Relaxed structures: C2/c LiTa3O8(110) on C2221 Y3TaO7(100)

2 cells of LiTa3O8(110) on 1 of Y3TaO7(100), with [1-10] along [001]; the film is strained by +4.2% and +0.0% in the plane and −1.2% along its normal. The learned potential PET-MAD placed the film on the substrate, for up to three pairs of terminations. DFT then relaxed up to 6 Å on each side of the interface, with the rest of the substrate held and the rest of the film rigid, and the same atoms of each slab alone.

The interface (12 Li, 166 O, 46 Ta and 30 Y atoms), relaxed in r2SCAN+rVV10:
254
Lattice="7.4245 0 0 0 10.4666 0 0 0 56" pbc="T T F"
O 0.417 5.603 7.385
Y 1.812 3.133 7.594
O 3.75 4.046 7.671
Y 1.044 7.568 7.983
O 2.958 6.765 8.139
O 7.15 3.183 8.385
O 2.068 1.515 8.888
O 5.77 9.064 8.994
Ta 7.237 4.912 9.079
Ta 3.646 5.288 9.078
O 5.526 5.796 9.155
O 1.766 9.24 9.216
O 1.81 4.463 9.331
Y 3.766 0.016 9.49
Y 7.321 0.11 9.541
O 5.46 1.238 9.481
O 0.405 6.81 9.912
O 3.897 3.983 10.693
Y 5.637 7.655 10.658
O 3.588 6.558 10.771
O 7.236 4.234 10.942
Y 1.845 2.888 10.961
Y 5.592 2.62 11.117
Y 1.927 7.981 11.16
O 0.251 1.337 11.405
O 4.019 9.201 11.416
O 7.19 9.177 11.421
O 3.355 1.291 11.51
Y 3.761 5.263 12.682
Ta 0 0 12.926
Ta 3.712 0 12.911
O 5.568 0.704 12.918
O 5.568 3.781 12.918
O 1.856 3.882 12.918
O 5.568 6.585 12.918
O 1.856 6.686 12.918
O 1.856 9.762 12.918
Y 0 5.233 13.113
O 0.308 1.335 14.29
O 7.117 9.132 14.29
O 3.524 1.288 14.442
O 3.9 9.179 14.442
Y 5.622 2.433 14.653
Y 1.802 8.034 14.653
Y 1.91 2.801 14.909
Y 5.515 7.666 14.909
O 7.236 3.945 15.12
O 0.188 6.521 15.12
O 4.02 3.898 15.271
O 3.405 6.568 15.271
Y 3.712 0 16.449
O 5.568 1.351 16.644
O 1.856 1.453 16.644
O 1.856 4.529 16.644
Ta 3.712 5.233 16.636
O 5.568 5.938 16.644
O 5.568 9.014 16.644
O 1.856 9.116 16.644
Ta 0 5.233 16.651
Y 0 0 16.839
O 7.117 3.898 18.016
O 0.308 6.568 18.016
O 3.9 3.945 18.168
O 3.524 6.521 18.168
Y 1.802 2.801 18.379
Y 5.622 7.666 18.379
Y 5.515 2.433 18.635
Y 1.91 8.034 18.635
O 0.188 1.288 18.846
O 7.236 9.179 18.846
O 3.405 1.335 18.997
O 4.02 9.132 18.997
Y 3.712 5.233 20.175
Ta 7.42 0.009 20.335
O 5.605 3.793 20.312
O 1.812 3.88 20.328
O 1.885 6.681 20.347
O 5.569 0.726 20.37
O 5.55 6.638 20.393
O 1.854 9.756 20.397
Ta 3.721 10.463 20.374
Y 7.41 5.263 20.515
O 0.297 1.321 21.742
O 7.102 9.211 21.814
O 3.48 1.347 21.894
O 4.004 9.257 21.924
Y 5.562 2.532 22.08
Y 1.863 7.98 22.101
Y 1.855 2.855 22.351
O 3.915 4.095 22.377
O 7.221 3.983 22.479
O 0.153 6.533 22.477
Y 5.533 7.677 22.468
O 3.493 6.671 22.746
Y 0.06 10.461 23.722
Y 3.561 0.161 23.921
O 5.688 1.308 23.998
O 1.875 4.58 23.999
Ta 3.728 5.152 23.989
O 1.869 9.181 23.963
O 1.708 1.498 24.137
Ta 0.035 5.245 24.059
O 5.561 5.95 24.174
O 5.77 8.886 24.459
O 4.191 3.661 25.019
O 0.401 6.695 25.222
Li 1.53 3.054 25.293
O 7.121 3.82 25.262
Li 1.868 7.857 25.302
O 3.289 6.442 25.632
Y 5.622 2.446 25.89
Y 5.913 7.336 25.964
O 3.834 0.847 26.099
O 1.958 3.004 27.113
O 2.055 8.194 27.149
O 5.019 5.444 27.218
O 1.282 0.372 27.526
Ta 3.111 6.504 27.518
Ta 2.95 1.464 27.605
O 1.347 5.639 27.605
O 4.559 7.947 27.719
O 4.543 2.6 27.911
O 6.96 8.859 28.298
O 6.981 3.62 28.436
Ta 1.403 9.281 28.587
Ta 1.371 4.114 28.723
O 3.453 10.205 28.653
Ta 5.184 4.304 28.762
O 3.296 4.933 28.861
Ta 5.155 9.314 28.959
O 5.834 0.549 29.542
O 2.217 2.335 29.518
O 2.311 7.543 29.509
O 5.821 5.89 29.659
O 1.345 10.243 30.328
O 1.191 5.035 30.43
O 4.993 3.224 30.536
O 4.961 8.394 30.544
Ta 2.006 1.391 31.232
Ta 2.055 6.646 31.219
Ta 5.813 1.443 31.273
O 0.126 2.124 31.32
O 0.172 7.456 31.348
O 3.768 0.523 31.429
Ta 5.925 6.637 31.38
O 3.763 5.779 31.48
O 2.644 3.106 32.125
O 2.644 8.339 32.125
O 6.084 5.011 32.224
O 6.084 10.244 32.224
Ta 4.323 3.994 32.448
Ta 4.323 9.227 32.448
Li 0.502 4.038 32.467
Li 0.502 9.271 32.467
O 5.202 2.377 32.934
O 5.202 7.61 32.934
O 1.535 0.717 33.077
O 1.535 5.95 33.077
O 4.067 4.714 34.165
O 4.067 9.947 34.165
O 0.398 3.05 34.309
O 0.398 8.284 34.309
Ta 1.279 1.433 34.795
Li 5.097 1.388 34.775
Li 5.097 6.622 34.775
Ta 1.279 6.666 34.795
O 6.942 0.417 35.017
O 6.942 5.65 35.017
O 2.955 2.326 35.117
O 2.955 7.559 35.117
O 1.833 4.89 35.803
O 1.833 10.124 35.803
O 5.473 3.273 35.885
O 5.473 8.507 35.885
Ta 3.569 4.011 35.969
Ta 7.176 4.028 35.962
Ta 3.569 9.245 35.969
Ta 7.176 9.261 35.962
O 4.325 0.435 36.744
O 0.683 2.259 36.716
O 4.325 5.668 36.744
O 0.683 7.493 36.716
O 3.429 3.092 37.707
O 7.216 4.914 37.676
O 3.429 8.325 37.707
O 7.216 10.148 37.676
Ta 0.545 1.337 38.454
Ta 4.359 1.32 38.46
O 6.064 2.071 38.538
Ta 0.545 6.57 38.454
Ta 4.359 6.554 38.46
O 6.064 7.305 38.538
O 2.28 0.461 38.62
O 2.28 5.694 38.62
O 1.155 3.027 39.306
O 1.155 8.26 39.306
O 4.595 4.932 39.405
O 4.595 10.165 39.405
Ta 2.834 3.915 39.629
Li 6.437 3.959 39.647
Ta 2.834 9.148 39.629
Li 6.437 9.192 39.647
O 3.713 2.298 40.114
O 3.713 7.531 40.114
O 0.046 0.638 40.257
O 0.046 5.871 40.257
O 2.578 4.635 41.345
O 2.578 9.868 41.345
O 6.333 2.972 41.489
O 6.333 8.205 41.489
Li 3.608 1.309 41.955
Ta 7.215 1.354 41.976
Li 3.608 6.543 41.955
Ta 7.215 6.587 41.976
O 5.453 0.338 42.197
O 5.453 5.572 42.197
O 1.466 2.247 42.297
O 1.466 7.48 42.297
O 0.342 4.815 42.993
O 0.342 10.048 42.993
O 3.975 3.197 43.089
Ta 5.676 3.977 43.136
O 3.975 8.43 43.089
Ta 5.676 9.211 43.136
Ta 2.076 3.893 43.218
Ta 2.076 9.127 43.218
O 6.617 2.19 43.881
O 6.617 7.423 43.881
O 2.762 0.296 44.068
O 2.762 5.529 44.068
O 5.721 4.795 44.833
O 5.721 10.029 44.833
O 1.901 2.934 44.915
O 1.901 8.168 44.915
Ta 6.407 1.319 45.518
Ta 6.407 6.552 45.518
Ta 2.746 1.211 45.771
Ta 2.746 6.444 45.771
O 0.571 0.31 45.942
O 0.571 5.543 45.942
O 4.555 1.659 45.952
O 4.555 6.892 45.952
O 6.961 2.756 46.63
O 6.961 7.989 46.63
O 2.827 4.915 46.867
O 2.827 10.148 46.867
Ta 1.13 3.826 47.034
Ta 1.13 9.059 47.034
O 2.121 2.201 47.4
O 2.121 7.434 47.4
Li 2.02 0.715 48.541
Li 2.02 5.949 48.541
O 0.821 4.511 48.635
O 0.821 9.744 48.635

The strained slab of C2/c LiTa3O8(110) alone (12 Li, 96 O and 36 Ta atoms), relaxed in r2SCAN+rVV10:
144
Lattice="7.4245 0 0 0 10.4666 0 0 0 36" pbc="T T F"
O 3.28 0.834 6.584
O 3.281 6.067 6.584
Li 2.062 4.631 6.654
Li 2.061 9.865 6.654
O 1.989 3.138 7.809
O 1.989 8.371 7.809
Ta 2.971 1.515 8.188
Ta 2.971 6.748 8.188
O 1.273 0.428 8.359
O 1.273 5.662 8.359
O 4.572 2.57 8.595
O 4.572 7.803 8.595
O 6.989 3.671 9.274
O 3.534 5.02 9.273
O 6.99 8.904 9.274
O 3.534 10.253 9.273
Ta 1.371 4.128 9.449
Ta 1.371 9.361 9.449
Ta 5.134 4.018 9.685
Ta 5.134 9.251 9.685
O 2.206 2.403 10.301
O 2.206 7.636 10.301
O 5.809 0.54 10.381
O 5.809 5.774 10.381
O 1.357 5.045 11.148
O 1.358 10.278 11.148
O 4.918 3.16 11.325
O 4.918 8.393 11.325
Ta 2.018 1.451 12.009
Ta 2.018 6.684 12.009
Ta 5.839 1.359 12.074
O 0.124 2.141 12.119
Ta 5.839 6.592 12.074
O 0.124 7.374 12.119
O 3.764 0.536 12.232
O 3.764 5.77 12.232
O 2.643 3.1 12.919
O 2.643 8.333 12.919
O 6.084 5.005 13.018
O 6.084 10.238 13.018
Ta 4.322 3.988 13.242
Ta 4.322 9.221 13.242
Li 0.501 4.032 13.26
Li 0.501 9.266 13.26
O 5.201 2.371 13.727
O 5.201 7.604 13.727
O 1.534 0.711 13.87
O 1.534 5.944 13.87
O 4.066 4.708 14.958
O 4.066 9.942 14.958
O 0.397 3.045 15.103
O 0.397 8.278 15.103
Ta 1.278 1.427 15.589
Li 5.096 1.383 15.568
Li 5.096 6.616 15.568
Ta 1.278 6.66 15.589
O 6.941 0.411 15.811
O 6.941 5.645 15.811
O 2.955 2.32 15.911
O 2.955 7.553 15.911
O 1.832 4.885 16.596
O 1.832 10.118 16.596
O 5.472 3.268 16.679
O 5.472 8.501 16.679
Ta 3.568 4.006 16.762
Ta 7.175 4.022 16.755
Ta 3.568 9.239 16.762
Ta 7.175 9.256 16.755
O 4.324 0.429 17.538
O 0.682 2.254 17.509
O 4.324 5.663 17.538
O 0.682 7.487 17.509
O 3.428 3.086 18.501
O 7.215 4.909 18.47
O 3.428 8.319 18.501
O 7.215 10.142 18.47
Ta 0.545 1.331 19.248
Ta 0.545 6.565 19.248
Ta 4.359 1.315 19.253
O 6.063 2.066 19.332
Ta 4.359 6.548 19.253
O 6.063 7.299 19.332
O 2.28 0.455 19.413
O 2.28 5.688 19.413
O 1.154 3.021 20.099
O 1.154 8.255 20.099
O 4.595 4.926 20.199
O 4.595 10.159 20.199
Ta 2.833 3.909 20.422
Li 6.437 3.953 20.441
Ta 2.833 9.143 20.422
Li 6.437 9.187 20.441
O 3.712 2.292 20.908
O 3.712 7.526 20.908
O 0.045 0.632 21.051
O 0.045 5.865 21.051
O 2.577 4.63 22.139
O 2.577 9.863 22.139
O 6.332 2.966 22.283
O 6.332 8.199 22.283
Li 3.607 1.304 22.749
Li 3.607 6.537 22.749
Ta 7.214 1.348 22.769
Ta 7.214 6.582 22.769
O 5.452 0.333 22.991
O 5.452 5.566 22.991
O 1.466 2.241 23.091
O 1.466 7.474 23.091
O 0.341 4.809 23.787
O 0.341 10.043 23.787
O 3.974 3.191 23.883
Ta 5.675 3.972 23.93
O 3.974 8.425 23.883
Ta 5.675 9.205 23.93
Ta 2.075 3.888 24.012
Ta 2.075 9.121 24.012
O 6.616 2.184 24.675
O 6.616 7.417 24.675
O 2.761 0.29 24.862
O 2.761 5.523 24.862
O 5.72 4.79 25.626
O 5.72 10.023 25.626
O 1.901 2.929 25.709
O 1.901 8.162 25.709
Ta 6.407 1.313 26.312
Ta 6.407 6.547 26.312
Ta 2.745 1.206 26.565
Ta 2.745 6.439 26.565
O 0.57 0.305 26.736
O 4.554 1.653 26.746
O 0.57 5.538 26.736
O 4.554 6.886 26.746
O 6.96 2.75 27.424
O 6.96 7.984 27.424
O 2.826 4.909 27.661
O 2.826 10.143 27.661
Ta 1.129 3.82 27.828
Ta 1.129 9.054 27.828
O 2.12 2.195 28.193
O 2.12 7.428 28.193
Li 2.02 0.71 29.335
Li 2.02 5.943 29.335
O 0.82 4.505 29.429
O 0.82 9.739 29.429

The interface (12 Li, 166 O, 46 Ta and 30 Y atoms), relaxed in r2SCAN+rVV10:
254
Lattice="7.4245 0 0 0 10.4666 0 0 0 56" pbc="T T F"
O 0.417 5.603 7.195
Y 1.812 3.133 7.404
O 3.75 4.046 7.481
Y 1.044 7.568 7.793
O 2.958 6.765 7.948
O 7.15 3.183 8.195
O 2.068 1.515 8.698
O 5.77 9.064 8.804
Ta 7.237 4.912 8.889
Ta 3.646 5.288 8.888
O 5.526 5.796 8.965
O 1.766 9.24 9.026
O 1.81 4.463 9.141
Y 3.766 0.016 9.3
O 5.46 1.238 9.29
Y 7.321 0.11 9.351
O 0.405 6.81 9.722
O 3.897 3.983 10.503
Y 5.637 7.655 10.468
O 3.588 6.558 10.581
Y 1.845 2.888 10.771
O 7.236 4.234 10.752
Y 5.592 2.62 10.927
Y 1.927 7.981 10.97
O 0.251 1.337 11.214
O 4.019 9.201 11.226
O 7.19 9.177 11.231
O 3.355 1.291 11.32
Y 3.761 5.263 12.492
Ta 0 0 12.736
Ta 3.712 0 12.72
O 5.568 0.704 12.728
O 5.568 3.781 12.728
O 1.856 3.882 12.728
O 5.568 6.585 12.728
O 1.856 6.686 12.728
O 1.856 9.762 12.728
Y 0 5.233 12.923
O 0.308 1.335 14.1
O 7.117 9.132 14.1
O 3.524 1.288 14.252
O 3.9 9.179 14.252
Y 5.622 2.433 14.463
Y 1.802 8.034 14.463
Y 1.91 2.801 14.719
Y 5.515 7.666 14.719
O 7.236 3.945 14.93
O 0.188 6.521 14.93
O 4.02 3.898 15.081
O 3.405 6.568 15.081
Y 3.712 0 16.259
Ta 3.712 5.233 16.446
O 5.568 1.351 16.454
O 1.856 1.453 16.454
O 1.856 4.529 16.454
Ta 0 5.233 16.461
O 5.568 5.938 16.454
O 5.568 9.014 16.454
O 1.856 9.116 16.454
Y 0 0 16.648
O 7.117 3.898 17.826
O 0.308 6.568 17.826
O 3.9 3.945 17.977
O 3.524 6.521 17.977
Y 1.802 2.801 18.189
Y 5.622 7.666 18.189
Y 5.515 2.433 18.444
Y 1.91 8.034 18.444
O 0.188 1.288 18.656
O 7.236 9.179 18.656
O 3.405 1.335 18.807
O 4.02 9.132 18.807
Y 3.712 5.233 19.984
O 5.64 6.543 20.143
O 1.789 6.602 20.092
Ta 0.015 10.457 20.148
Ta 3.715 0.01 20.181
O 5.583 0.689 20.188
O 1.864 9.747 20.181
O 5.463 3.735 20.269
O 1.913 3.788 20.29
Y 0.035 5.128 20.452
O 7.125 9.11 21.516
O 0.3 1.249 21.647
O 3.495 1.271 21.708
O 3.955 9.095 21.671
Y 1.862 7.883 21.859
Y 5.604 2.405 21.985
Y 5.588 7.596 22.119
O 3.526 6.229 22.164
O 7.236 3.876 22.427
O 0.202 6.467 22.392
Y 1.892 2.737 22.483
O 4.231 3.554 23.4
Y 0.098 10.372 23.543
O 1.782 9.059 23.603
Y 3.578 10.278 23.684
O 5.55 5.958 23.832
O 5.609 1.174 23.912
O 1.851 4.684 23.857
Ta 3.621 5.419 23.89
O 1.88 1.248 24.028
Ta 7.409 5.251 24.005
O 5.769 8.906 23.965
O 3.465 6.911 24.952
O 6.947 3.802 25.179
Y 5.203 2.682 25.362
O 0.055 6.413 25.504
Y 5.485 7.558 25.552
O 3.834 4.411 25.9
O 3.753 9.659 25.955
Li 0.276 4.78 26.759
O 5.003 1.311 27.257
O 1.831 3.583 27.377
O 4.825 6.398 27.42
Ta 3.964 10.184 27.649
Ta 3.683 4.739 27.693
O 5.61 3.856 27.809
O 5.719 9.002 27.781
O 2.382 0.727 28.027
O 2.286 6.075 27.986
Li 7.18 10.199 28.501
O 7.298 1.693 28.733
O 3.381 8.458 28.697
Ta 1.711 2.403 28.81
O 7.273 7.029 28.777
Ta 5.438 7.445 28.941
Ta 5.513 2.381 28.987
O 3.594 3.123 29
Ta 1.723 7.479 29.102
O 4.757 0.552 29.681
O 0.993 9.264 29.684
O 1.08 3.987 29.846
O 4.557 5.766 29.753
O 5.481 8.457 30.592
O 1.93 1.398 30.723
O 5.681 3.251 30.678
O 1.96 6.624 30.723
Ta 1.09 10.132 31.448
Ta 4.855 10.128 31.439
O 6.756 0.326 31.51
Ta 0.99 4.829 31.509
Ta 4.827 4.883 31.465
O 6.728 5.642 31.524
O 3.095 9.226 31.606
O 3.117 3.997 31.673
O 4.228 1.33 32.319
O 4.228 6.563 32.319
O 0.787 3.235 32.419
O 0.787 8.468 32.419
Ta 2.549 2.218 32.643
Ta 2.549 7.451 32.643
Li 6.369 2.262 32.661
Li 6.369 7.495 32.661
O 1.669 0.601 33.128
O 1.669 5.834 33.128
O 5.336 4.174 33.271
O 5.336 9.407 33.271
O 2.804 2.938 34.359
O 2.804 8.171 34.359
O 6.474 1.275 34.503
O 6.474 6.508 34.503
Li 1.774 4.846 34.969
Ta 5.592 4.89 34.99
Li 1.774 10.079 34.969
Ta 5.592 10.123 34.99
O 7.354 3.874 35.212
O 7.354 9.108 35.212
O 3.916 0.55 35.311
O 3.916 5.783 35.311
O 5.038 3.114 35.997
O 5.038 8.348 35.997
O 1.398 1.497 36.079
O 1.398 6.731 36.079
Ta 3.303 2.236 36.163
Ta 7.12 2.252 36.156
Ta 3.303 7.469 36.163
Ta 7.12 7.486 36.156
O 6.189 0.483 36.91
O 2.546 3.892 36.938
O 6.189 5.717 36.91
O 2.546 9.126 36.938
O 3.443 1.316 37.902
O 7.08 3.139 37.871
O 3.443 6.549 37.902
O 7.08 8.372 37.871
Ta 6.326 4.794 38.649
Ta 6.326 10.028 38.649
O 0.808 0.295 38.732
Ta 2.512 4.778 38.654
O 0.808 5.529 38.732
Ta 2.512 10.011 38.654
O 4.591 3.918 38.814
O 4.591 9.151 38.814
O 5.717 1.251 39.5
O 5.717 6.484 39.5
O 2.276 3.156 39.599
O 2.276 8.389 39.599
Ta 4.038 2.139 39.823
Li 0.434 2.183 39.842
Li 0.434 7.416 39.842
Ta 4.038 7.372 39.823
O 3.158 0.522 40.309
O 3.158 5.755 40.309
O 6.825 4.095 40.452
O 6.825 9.328 40.452
O 4.293 2.859 41.54
O 4.293 8.093 41.54
O 0.538 1.196 41.684
O 0.538 6.429 41.684
Li 3.264 4.767 42.15
Li 3.264 10 42.15
Ta 7.081 4.811 42.17
Ta 7.081 10.045 42.17
O 1.419 3.796 42.392
O 1.419 9.029 42.392
O 5.405 0.471 42.492
O 5.405 5.704 42.492
O 6.557 3.039 43.218
O 6.557 8.273 43.218
O 2.861 1.436 43.28
Ta 1.167 2.212 43.324
O 2.861 6.67 43.28
Ta 1.167 7.445 43.324
Ta 4.773 2.135 43.427
Ta 4.773 7.368 43.427
O 0.25 0.402 44.075
O 0.25 5.635 44.075
O 4.108 3.754 44.245
O 4.108 8.987 44.245
O 4.933 1.113 45.041
O 4.933 6.347 45.041
O 1.206 2.977 45.12
O 1.206 8.21 45.12
Ta 0.413 4.775 45.712
Ta 0.413 10.009 45.712
Ta 4.141 4.641 46.026
Ta 4.141 9.875 46.026
O 2.297 5.203 46.134
O 2.297 10.436 46.134
O 6.245 3.786 46.15
O 6.245 9.02 46.15
Li 2.252 1.961 46.538
Li 2.252 7.194 46.538
O 7.355 1.011 46.775
O 7.355 6.245 46.775
O 3.902 2.992 46.92
O 3.902 8.225 46.92
Ta 5.698 2.062 47.276
Ta 5.698 7.295 47.276
O 4.707 0.423 47.527
O 4.707 5.656 47.527
O 6.149 2.606 48.839
O 6.149 7.839 48.839

The strained slab of C2/c LiTa3O8(110) alone (12 Li, 96 O and 36 Ta atoms), relaxed in r2SCAN+rVV10:
144
Lattice="7.4245 0 0 0 10.4666 0 0 0 36" pbc="T T F"
O 3.499 4.405 6.569
O 3.499 9.629 6.573
O 4.904 1.367 7.883
O 4.905 6.601 7.884
Ta 3.932 4.952 8.133
Ta 3.932 10.184 8.134
O 5.727 4.021 8.506
O 5.728 9.254 8.507
O 2.266 0.747 8.64
O 2.266 5.981 8.64
Li 7.388 5.046 8.847
Li 7.389 10.279 8.847
O 7.316 1.794 9.283
O 3.376 3.221 9.26
O 7.316 7.027 9.284
O 3.377 8.454 9.262
Ta 5.481 2.368 9.396
Ta 5.481 7.602 9.398
Ta 1.779 2.232 9.68
Ta 1.779 7.465 9.68
O 0.99 4.025 10.294
O 0.99 9.259 10.294
O 4.689 0.668 10.372
O 4.689 5.901 10.372
O 5.505 3.255 11.17
O 5.506 8.488 11.171
O 1.948 1.385 11.323
O 1.948 6.618 11.323
Ta 4.855 4.88 11.993
Ta 4.855 10.114 11.993
O 6.766 0.344 12.126
Ta 1.04 4.8 12.081
O 6.766 5.577 12.126
Ta 1.04 10.034 12.081
O 3.067 3.981 12.197
O 3.067 9.214 12.197
O 4.216 1.314 12.917
O 4.216 6.547 12.917
O 0.776 3.219 13.016
O 0.776 8.452 13.016
Ta 2.537 2.202 13.24
Ta 2.537 7.435 13.24
Li 6.358 2.246 13.258
Li 6.358 7.479 13.258
O 1.658 0.585 13.725
O 1.658 5.818 13.725
O 5.325 4.158 13.868
O 5.325 9.391 13.868
O 2.793 2.922 14.957
O 2.793 8.155 14.957
O 6.463 1.258 15.101
O 6.463 6.492 15.101
Li 1.763 4.83 15.566
Ta 5.581 4.874 15.587
Li 1.763 10.063 15.566
Ta 5.581 10.107 15.587
O 7.343 3.858 15.809
O 7.343 9.092 15.809
O 3.905 0.534 15.909
O 3.905 5.767 15.909
O 5.027 3.098 16.595
O 5.027 8.332 16.595
O 1.387 1.481 16.677
O 1.387 6.715 16.677
Ta 3.291 2.22 16.761
Ta 7.109 2.236 16.753
Ta 3.291 7.453 16.761
Ta 7.109 7.469 16.753
O 6.178 0.467 17.508
O 2.535 3.876 17.536
O 6.178 5.701 17.508
O 2.535 9.11 17.536
O 3.432 1.3 18.499
O 7.069 3.122 18.468
O 3.432 6.533 18.499
O 7.069 8.356 18.468
Ta 6.315 4.778 19.246
Ta 6.315 10.012 19.246
O 0.797 0.279 19.33
Ta 2.501 4.762 19.251
O 0.797 5.513 19.33
Ta 2.501 9.995 19.251
O 4.58 3.902 19.411
O 4.58 9.135 19.411
O 5.706 1.235 20.097
O 5.706 6.468 20.097
O 2.265 3.14 20.197
O 2.265 8.373 20.197
Ta 4.026 2.123 20.421
Li 0.423 2.167 20.439
Li 0.423 7.4 20.439
Ta 4.026 7.356 20.421
O 3.147 0.506 20.906
O 3.147 5.739 20.906
O 6.814 4.079 21.049
O 6.814 9.312 21.049
O 4.282 2.843 22.137
O 4.282 8.076 22.137
O 0.527 1.18 22.281
O 0.527 6.413 22.281
Li 3.252 4.751 22.747
Li 3.252 9.984 22.747
Ta 7.07 4.795 22.767
Ta 7.07 10.029 22.767
O 1.407 3.78 22.989
O 1.407 9.013 22.989
O 5.394 0.455 23.089
O 5.394 5.688 23.089
O 6.546 3.023 23.815
O 6.546 8.257 23.815
O 2.85 1.42 23.877
Ta 1.156 2.196 23.922
O 2.85 6.654 23.877
Ta 1.156 7.429 23.922
Ta 4.762 2.119 24.024
Ta 4.762 7.352 24.024
O 0.239 0.386 24.672
O 0.239 5.619 24.672
O 4.097 3.737 24.843
O 4.097 8.971 24.843
O 4.922 1.097 25.638
O 4.922 6.331 25.638
O 1.195 2.961 25.717
O 1.195 8.194 25.717
Ta 0.402 4.759 26.309
Ta 0.402 9.993 26.309
Ta 4.13 4.625 26.623
Ta 4.13 9.859 26.623
O 6.233 3.77 26.748
O 2.285 5.187 26.731
O 6.233 9.004 26.748
O 2.285 10.42 26.731
Li 2.241 1.945 27.136
Li 2.241 7.178 27.136
O 7.344 0.995 27.372
O 7.344 6.228 27.372
O 3.891 2.975 27.518
O 3.891 8.209 27.518
Ta 5.687 2.045 27.873
Ta 5.687 7.279 27.873
O 4.695 0.407 28.124
O 4.695 5.64 28.124
O 6.138 2.59 29.437
O 6.138 7.823 29.437
